Relaxed surfaces of Pb3Te4 (R-3m)

Miller indices refer to the conventional cell with roughly a = 4.4 Å, c = 42.8 Å. A slab's termination, or an adsorbate's site, needn't be the most stable one. Unless it was free, the lattice is the bulk crystal's, which may come from another functional.

A (01-15) slab (24 Pb and 32 Te atoms), relaxed in r2SCAN+rVV10 with the first 24 atoms held:
56
Lattice="8.8785 0 0 2.2196 15.3125 0 0 0 28.3869" pbc="T T F"
Te 4.439 14.356 11.449
Te 8.878 14.356 11.449
Pb 2.22 12.095 11.819
Pb 6.659 12.095 11.819
Te 4.439 9.835 12.188
Te 8.878 9.835 12.188
Pb 2.22 7.42 12.487
Pb 6.659 7.42 12.487
Te 4.439 5.332 12.936
Te 8.878 5.332 12.936
Te 4.439 1.937 14.193
Te 8.878 1.937 14.193
Pb 4.439 15.161 14.642
Pb 8.878 15.161 14.642
Te 2.22 12.747 14.941
Te 6.659 12.747 14.941
Pb 4.439 10.486 15.31
Pb 8.878 10.486 15.31
Te 2.22 8.226 15.68
Te 6.659 8.226 15.68
Pb 4.439 5.811 15.978
Pb 8.878 5.811 15.978
Te 2.22 3.723 16.427
Te 6.659 3.723 16.427
Te 4.44 0.912 7.677
Te 8.877 0.916 7.693
Pb 2.183 3.021 7.815
Pb 6.695 3.025 7.815
Te 8.877 5.925 8.084
Te 6.657 11.674 8.493
Pb 4.465 13.985 8.476
Pb 8.85 14.01 8.483
Te 2.219 11.682 8.567
Pb 4.439 9.647 9.122
Pb 8.879 9.491 9.176
Te 2.247 7.077 9.258
Te 6.63 7.066 9.264
Te 2.233 3.498 10.701
Te 6.644 3.487 10.702
Pb 4.433 1.449 11.183
Pb 8.883 1.482 11.198
Te 2.184 0.208 17.764
Te 6.671 0.213 17.763
Pb 2.221 13.047 17.963
Te 8.833 10.909 18.545
Te 4.478 10.957 18.548
Pb 6.64 13.345 18.561
Pb 6.658 8.582 18.676
Pb 2.209 8.658 18.691
Te 8.863 1.247 19.137
Pb 2.209 4.153 19.337
Pb 6.672 4.177 19.337
Te 4.43 6.275 19.448
Te 8.894 6.422 19.351
Te 4.446 2.193 20.748
Te 6.648 14.864 21.266

A (01-15) slab (12 Pb and 16 Te atoms), relaxed in r2SCAN+rVV10 with the first 12 atoms held:
28
Lattice="4.4392 0 0 2.2196 15.3125 0 0 0 27.1291" pbc="T T F"
Pb 4.439 1.458 11.151
Te 4.439 14.356 11.449
Pb 2.22 12.095 11.819
Te 4.439 9.835 12.188
Pb 2.22 7.42 12.487
Te 4.439 5.332 12.936
Te 4.439 1.937 14.193
Pb 4.439 15.161 14.642
Te 2.22 12.747 14.941
Pb 4.439 10.486 15.31
Te 2.22 8.226 15.68
Pb 4.439 5.811 15.978
Te 4.439 0.905 7.662
Te 4.439 5.831 7.835
Pb 2.22 3.096 7.928
Pb 4.439 14.12 8.469
Te 2.22 11.661 8.581
Pb 4.439 9.65 9.147
Te 2.22 7.016 9.154
Te 2.22 3.487 10.787
Te 2.22 3.782 16.342
Te 2.22 0.253 17.975
Pb 2.22 12.932 17.982
Te 4.439 10.92 18.548
Pb 2.22 8.462 18.66
Pb 2.22 4.173 19.201
Te 4.439 1.438 19.294
Te 4.439 6.364 19.467

A (11-23) slab (15 Pb and 20 Te atoms), relaxed in r2SCAN+rVV10 with the first 13 atoms held:
35
Lattice="7.689 0 0 -1.2815 14.0834 0 0 0 24.9764" pbc="T T F"
Te 5.126 0.475 10.596
Pb 2.563 2.518 10.921
Te 0 4.205 11.191
Te 2.563 6.73 11.594
Pb 0 8.417 11.863
Te 5.126 10.46 12.189
Pb 2.563 12.334 12.488
Te 1.281 0.126 12.787
Pb 6.407 2.168 13.113
Te 3.844 3.855 13.383
Te 6.407 6.38 13.786
Pb 3.844 8.068 14.055
Te 1.281 10.11 14.381
Te 2.791 7.455 7.138
Pb 0.181 9.249 7.529
Te 5.162 11.307 7.626
Pb 2.72 13.039 8.186
Te 1.329 1.162 8.438
Pb 6.506 2.719 8.915
Te 2.19 5.584 9.041
Te 6.556 7.254 9.233
Pb 4.126 9.072 9.535
Te 1.332 10.925 9.865
Pb 6.474 12.779 10.052
Pb 6.341 11.89 14.924
Te 3.794 13.744 15.112
Pb 2.282 1.514 15.442
Te -0.148 3.331 15.744
Te 4.217 5.001 15.936
Pb -0.099 7.866 16.061
Te 5.078 9.423 16.538
Pb 2.406 11.63 16.79
Te -0.036 13.362 17.35
Pb 6.226 1.337 17.448
Te 3.616 3.131 17.838

A (0 1 -1 11) slab (12 Pb and 16 Te atoms), relaxed in r2SCAN+rVV10 with the first 10 atoms held:
28
Lattice="4.4392 0 0 2.2196 19.8022 0 0 0 25.1999" pbc="T T F"
Te 4.439 7.254 10.799
Pb 2.22 9.5 11.25
Te 4.439 11.746 11.701
Pb 2.22 14.11 12.274
Te 2.22 0.041 12.61
Te 4.439 16.223 12.59
Pb 4.439 2.153 12.926
Te 2.22 4.518 13.499
Pb 4.439 6.763 13.95
Te 2.22 9.009 14.401
Te 2.22 5.722 7.099
Pb 4.439 7.749 7.726
Te 2.22 10.286 8.142
Pb 4.439 12.363 8.743
Te 2.22 14.93 9.035
Te 2.22 19.792 9.063
Pb 4.439 16.961 9.716
Te 4.439 2.577 9.804
Pb 2.22 4.995 9.988
Pb 4.439 11.269 15.211
Te 2.22 13.687 15.396
Pb 4.439 19.105 15.484
Te 2.22 16.274 16.137
Te 4.439 1.334 16.165
Pb 2.22 3.901 16.457
Te 4.439 5.977 17.058
Pb 2.22 8.514 17.474
Te 4.439 10.541 18.101

A (11-26) slab (30 Pb and 40 Te atoms), relaxed in r2SCAN+rVV10 with the first 28 atoms held:
70
Lattice="14.822 0 0 -2.6591 15.1463 0 0 0 24.9926" pbc="T T F"
Pb 2.835 1.799 10.531
Pb 1.506 9.372 10.531
Te 10.825 4.503 10.862
Te 9.495 12.076 10.862
Te 3.995 4.605 11.05
Te 2.666 12.178 11.05
Pb 12.163 7.34 11.439
Pb 10.833 14.913 11.439
Te 6.838 2.502 11.828
Te 5.508 10.075 11.828
Te 0.009 2.604 12.016
Te -1.321 10.177 12.016
Pb 7.998 5.307 12.347
Pb 6.668 12.881 12.347
Pb 1.506 5.469 12.645
Pb 0.176 13.042 12.645
Te 10.825 0.599 12.976
Te 9.495 8.172 12.976
Te 3.995 0.701 13.165
Te 2.666 8.275 13.165
Pb 12.163 3.436 13.554
Pb 10.833 11.01 13.554
Te 5.508 6.171 13.942
Te 4.179 13.745 13.942
Te 13.501 6.274 14.131
Te 12.171 13.847 14.131
Pb 7.998 1.404 14.462
Pb 6.668 8.977 14.462
Pb 0.16 0.156 7.351
Te 8.39 2.56 7.434
Te 6.866 9.867 7.584
Te 1.609 2.773 7.853
Te 0.322 10.285 7.879
Pb 9.865 5.454 8.141
Pb 8.128 12.865 8.246
Pb 1.411 13 8.492
Te 12.345 0.756 8.604
Pb 2.668 5.598 8.62
Te 10.968 8.348 8.671
Te 7.083 6.328 8.991
Te 6.422 3.574 9.059
Te 4.599 10.233 9.17
Pb 12.465 11.013 9.293
Pb 13.62 3.59 9.404
Te 5.712 13.859 9.585
Te -1.263 14.041 9.756
Te 0.145 6.435 10.033
Pb 8.423 9.225 10.147
Pb 9.453 1.49 10.165
Pb 1.081 1.551 14.846
Pb 0.051 9.286 14.827
Te 9.359 4.341 14.96
Te 8.107 11.881 15.236
Te 1.132 12.064 15.408
Pb 10.705 7.186 15.588
Pb 9.202 14.91 15.699
Te 4.904 0.543 15.822
Te 3.082 7.202 15.934
Te 2.421 4.448 16.002
Te 13.358 2.428 16.321
Pb 6.835 5.178 16.372
Te 11.981 10.02 16.388
Pb 5.433 12.923 16.501
Pb -1.283 13.058 16.747
Pb -0.362 5.322 16.852
Te 9.182 0.491 17.113
Te 7.895 8.003 17.139
Te 2.638 0.91 17.409
Te 1.114 8.216 17.559
Pb 9.344 10.62 17.642

A (01-18) slab (24 Pb and 32 Te atoms), relaxed in r2SCAN+rVV10 with the first 14 atoms held:
56
Lattice="4.4392 0 0 0 34.5554 0 0 0 26.8159" pbc="T T F"
Te 2.22 1.304 13.417
Pb 0 3.439 13.399
Te 2.22 18.581 13.417
Pb 0 20.717 13.399
Te 2.22 5.864 13.595
Te 2.22 23.142 13.595
Pb 0 8.153 13.69
Pb 0 25.431 13.69
Te 2.22 10.442 13.785
Te 2.22 27.719 13.785
Pb 0 12.867 13.98
Te 2.22 15.002 13.963
Pb 0 30.144 13.98
Te 2.22 32.28 13.963
Te 2.22 6.155 6.884
Pb 0 8.239 7.208
Te 2.22 10.792 7.182
Te 2.22 27.777 7.227
Te 2.22 15.385 7.342
Pb 0 12.947 7.525
Pb 0 29.832 7.506
Te 2.22 32.503 7.527
Pb 0 17.361 7.952
Pb 0 34.503 8.029
Te 2.22 19.934 8.364
Te 2.22 2.449 8.484
Pb 2.22 5.997 9.856
Te 0 20.873 9.916
Te 0 3.488 9.981
Pb 2.22 27.738 10.244
Te 0 8.108 10.32
Pb 2.22 10.569 10.29
Te 0 25.352 10.414
Te 0 12.713 10.548
Pb 2.22 23.332 10.509
Te 0 29.862 10.596
Pb 2.22 32.327 10.767
Pb 2.22 15.145 10.913
Te 0 17.197 10.886
Te 0 34.354 10.973
Te 0 33.036 16.213
Pb 2.22 1.275 16.363
Pb 2.22 18.293 16.361
Te 0 3.348 16.641
Pb 2.22 5.932 16.594
Te 0 20.875 16.561
Pb 2.22 23.008 16.649
Te 0 16.233 16.725
Pb 2.22 10.672 16.816
Pb 2.22 27.694 16.789
Te 0 8.053 16.852
Te 0 25.557 16.926
Te 0 12.783 17.018
Te 0 30.463 17.099
Te 2.22 14.438 19.827
Pb 0 16.373 19.757
